Relaxed surfaces of C9Ti12Pt2Au4 (C2/m)

Miller indices refer to the conventional cell with roughly a = 5.3 Å, b = 9.2 Å, c = 13.8 Å, beta = 90.0°. A slab's termination, or an adsorbate's site, needn't be the most stable one. Unless it was free, the lattice is the bulk crystal's, which may come from another functional.

A (001) slab with F added as an adsorbate (Au4C9FPt2Ti12), relaxed in r2SCAN with the first 18 atoms held:
28
Lattice="5.3291 0 0 2.6645 4.6154 0 0 0 26.2305" pbc="T T F"
Au 0.898 1.538 6.143
Au 3.562 3.078 6.143
Pt 3.561 0 6.347
Ti 5.294 0 8.253
Ti 2.694 1.501 8.253
Ti 5.359 3.115 8.253
C 1.784 0 9.319
C 4.449 1.538 9.321
C 1.784 3.077 9.321
Ti 3.562 0 10.68
Ti 0.895 1.539 10.664
Ti 3.56 3.076 10.664
C 0.008 0 11.865
C 2.672 1.54 11.865
C 5.337 3.075 11.865
Ti 1.783 0 13.05
Ti 4.449 1.539 13.066
Ti 1.785 3.076 13.066
C 3.564 0 14.402
C 0.894 1.542 14.4
C 3.558 3.073 14.4
Ti 0.087 0 15.486
Ti 2.633 1.469 15.487
Ti 5.298 3.145 15.487
Pt 4.452 4.613 17.436
Au 4.45 1.536 17.582
Au 1.789 3.077 17.581
F 1.787 0 19.433

A (001) slab with H2O added as an adsorbate (Au4C9H2OPt2Ti12), relaxed in r2SCAN with the first 18 atoms held:
30
Lattice="5.3291 0 0 2.6645 4.6154 0 0 0 26.2305" pbc="T T F"
Au 0.898 1.538 6.143
Au 3.562 3.078 6.143
Pt 3.561 0 6.347
Ti 5.294 0 8.253
Ti 2.694 1.501 8.253
Ti 5.359 3.115 8.253
C 1.784 0 9.319
C 4.449 1.538 9.321
C 1.784 3.077 9.321
Ti 3.562 0 10.68
Ti 0.895 1.539 10.664
Ti 3.56 3.076 10.664
C 0.008 0 11.865
C 2.672 1.54 11.865
C 5.337 3.075 11.865
Ti 1.783 0 13.05
Ti 4.449 1.539 13.066
Ti 1.785 3.076 13.066
C 3.559 0 14.412
C 0.896 1.54 14.409
C 3.561 3.075 14.409
Ti 0.06 0 15.476
Ti 2.647 1.493 15.481
Ti 5.311 3.123 15.481
Pt 1.763 0 17.403
Au 4.462 1.542 17.594
Au 1.798 3.074 17.594
H 2.675 0.759 20.029
H 5.339 3.856 20.029
O 2.083 0 20.083
